Relaxed surfaces of Zn2GaO2N (Cmc21)

Miller indices refer to the conventional cell with roughly a = 3.2 Å, b = 16.7 Å, c = 5.2 Å. A slab's termination, or an adsorbate's site, needn't be the most stable one. Unless it was free, the lattice is the bulk crystal's, which may come from another functional.

A (100) slab (14 Ga, 14 N, 28 O and 28 Zn atoms), relaxed in r2SCAN+rVV10:
84
Lattice="5.2013 0 0 0 16.7374 0 0 0 23.5404" pbc="T T F"
N 3.311 3.806 6.94
N 0.711 12.932 6.94
O 0.627 1.906 6.989
O 0.626 7.43 6.973
O 3.227 9.307 6.973
O 3.228 14.831 6.989
Zn 2.509 2.107 7.142
Zn 5.11 14.63 7.142
Ga 5.08 3.561 7.24
Zn 2.465 7.619 7.182
Zn 5.066 9.119 7.182
Ga 2.479 13.176 7.24
Zn 5.157 0.909 8.539
Ga 2.652 4.623 8.523
Zn 0.034 6.42 8.517
Zn 2.635 10.318 8.517
Ga 0.051 12.115 8.523
Zn 2.557 15.828 8.539
O 3.183 0.916 8.561
N 0.736 4.577 8.579
O 3.219 6.458 8.565
O 0.619 10.28 8.565
N 3.336 12.16 8.579
O 0.582 15.821 8.561
O 0.599 1.923 10.166
Zn 2.629 1.951 10.181
Ga 0.034 3.772 10.197
N 3.319 3.811 10.168
Zn 2.578 7.441 10.182
O 0.603 7.453 10.158
O 3.204 9.285 10.158
Zn 5.179 9.297 10.182
N 0.718 12.926 10.168
Ga 2.635 12.966 10.197
Zn 0.029 14.786 10.181
O 3.2 14.814 10.166
O 3.194 0.911 11.77
Zn 5.176 0.936 11.77
N 0.729 4.596 11.77
Ga 2.646 4.615 11.77
Zn 0.04 6.454 11.77
O 3.217 6.457 11.77
O 0.617 10.28 11.77
Zn 2.641 10.283 11.77
Ga 0.045 12.122 11.77
N 3.33 12.141 11.77
O 0.593 15.826 11.77
Zn 2.575 15.801 11.77
Ga 0.034 3.772 13.343
Ga 2.635 12.966 13.343
O 0.599 1.923 13.375
Zn 2.629 1.951 13.359
N 3.319 3.811 13.373
Zn 2.578 7.441 13.358
O 0.603 7.453 13.382
O 3.204 9.285 13.382
Zn 5.179 9.297 13.358
N 0.718 12.926 13.373
Zn 0.029 14.786 13.359
O 3.2 14.814 13.375
O 3.183 0.916 14.979
Zn 5.157 0.909 15.001
N 0.736 4.577 14.962
Ga 2.652 4.623 15.018
Zn 0.034 6.42 15.024
O 3.219 6.458 14.976
O 0.619 10.28 14.976
Zn 2.635 10.318 15.024
Ga 0.051 12.115 15.018
N 3.336 12.16 14.962
O 0.582 15.821 14.979
Zn 2.557 15.828 15.001
Ga 5.08 3.561 16.3
Ga 2.479 13.176 16.3
Zn 2.509 2.107 16.398
Zn 2.465 7.619 16.359
Zn 5.066 9.119 16.359
Zn 5.11 14.63 16.398
O 0.627 1.906 16.551
N 3.311 3.806 16.6
O 0.626 7.43 16.567
O 3.227 9.307 16.567
N 0.711 12.932 16.6
O 3.228 14.831 16.551

A (100) slab (22 Ga, 22 N, 44 O and 44 Zn atoms), relaxed in r2SCAN+rVV10 with the first 36 atoms held:
132
Lattice="5.2013 0 0 0 16.7374 0 0 0 29.9407" pbc="T T F"
O 0.593 1.926 13.37
Zn 2.618 1.927 13.37
Ga 0.018 3.773 13.37
N 3.301 3.785 13.37
Zn 2.561 7.427 13.37
O 0.583 7.466 13.37
O 3.184 9.271 13.37
Zn 5.162 9.31 13.37
N 0.7 12.953 13.37
Ga 2.618 12.965 13.37
Zn 0.018 14.81 13.37
O 3.194 14.811 13.37
O 3.184 0.902 14.97
Zn 5.162 0.941 14.97
N 0.7 4.584 14.97
Ga 2.618 4.596 14.97
Zn 0.018 6.441 14.97
O 3.194 6.442 14.97
O 0.593 10.295 14.97
Zn 2.618 10.296 14.97
Ga 0.018 12.142 14.97
N 3.301 12.154 14.97
O 0.583 15.835 14.97
Zn 2.561 15.796 14.97
O 0.593 1.926 16.57
Zn 2.618 1.927 16.57
Ga 0.018 3.773 16.57
N 3.301 3.785 16.57
Zn 2.561 7.427 16.57
O 0.583 7.466 16.57
O 3.184 9.271 16.57
Zn 5.162 9.31 16.57
N 0.7 12.953 16.57
Ga 2.618 12.965 16.57
Zn 0.018 14.81 16.57
O 3.194 14.811 16.57
N 3.306 3.809 6.945
N 0.706 12.929 6.945
O 0.622 1.91 6.99
O 0.623 7.431 6.978
O 3.224 9.307 6.978
O 3.223 14.828 6.99
Zn 2.504 2.11 7.143
Zn 5.105 14.628 7.143
Ga 5.075 3.563 7.245
Zn 2.462 7.618 7.187
Zn 5.063 9.119 7.187
Ga 2.474 13.174 7.245
Zn 5.151 0.911 8.535
Ga 2.645 4.623 8.528
Zn 0.028 6.42 8.519
Zn 2.629 10.318 8.519
Ga 0.044 12.114 8.528
Zn 2.551 15.827 8.535
O 3.177 0.915 8.56
N 0.728 4.578 8.587
O 3.213 6.457 8.572
O 0.612 10.28 8.572
N 3.329 12.16 8.587
O 0.576 15.822 8.56
O 0.591 1.924 10.165
Zn 2.621 1.947 10.18
Ga 0.024 3.771 10.205
N 3.308 3.807 10.172
Zn 2.568 7.438 10.19
O 0.593 7.455 10.164
O 3.193 9.282 10.164
Zn 5.169 9.299 10.19
N 0.708 12.931 10.172
Ga 2.624 12.966 10.205
Zn 0.02 14.79 10.18
O 3.191 14.814 10.165
O 3.186 0.906 11.767
Zn 5.165 0.939 11.764
N 0.711 4.591 11.783
Ga 2.627 4.605 11.772
Zn 0.024 6.447 11.764
O 3.201 6.446 11.777
O 0.601 10.291 11.777
Zn 2.624 10.29 11.764
Ga 0.026 12.133 11.772
N 3.311 12.147 11.783
O 0.585 15.831 11.767
Zn 2.565 15.799 11.764
O 3.186 0.906 18.174
Zn 5.165 0.939 18.176
N 0.711 4.591 18.157
Ga 2.627 4.605 18.169
Zn 0.024 6.447 18.176
O 3.201 6.446 18.164
O 0.601 10.291 18.164
Zn 2.624 10.29 18.176
Ga 0.026 12.133 18.169
N 3.311 12.147 18.157
O 0.585 15.831 18.174
Zn 2.565 15.799 18.176
Ga 0.024 3.771 19.736
Ga 2.624 12.966 19.736
O 0.591 1.924 19.776
Zn 2.621 1.947 19.761
N 3.308 3.807 19.768
Zn 2.568 7.438 19.751
O 0.593 7.455 19.777
O 3.193 9.282 19.777
Zn 5.169 9.299 19.751
N 0.708 12.931 19.768
Zn 0.02 14.79 19.761
O 3.191 14.814 19.776
O 3.177 0.915 21.381
Zn 5.151 0.911 21.405
N 0.728 4.578 21.353
Ga 2.645 4.623 21.413
Zn 0.028 6.42 21.422
O 3.213 6.457 21.368
O 0.612 10.28 21.368
Zn 2.629 10.318 21.422
Ga 0.044 12.114 21.413
N 3.329 12.16 21.353
O 0.576 15.822 21.381
Zn 2.551 15.827 21.405
Ga 5.075 3.563 22.695
Ga 2.474 13.174 22.695
Zn 2.504 2.11 22.798
Zn 2.462 7.618 22.754
Zn 5.063 9.119 22.754
Zn 5.105 14.628 22.798
O 0.622 1.91 22.951
N 3.306 3.809 22.995
O 0.623 7.431 22.963
O 3.224 9.307 22.963
N 0.706 12.929 22.995
O 3.223 14.828 22.951
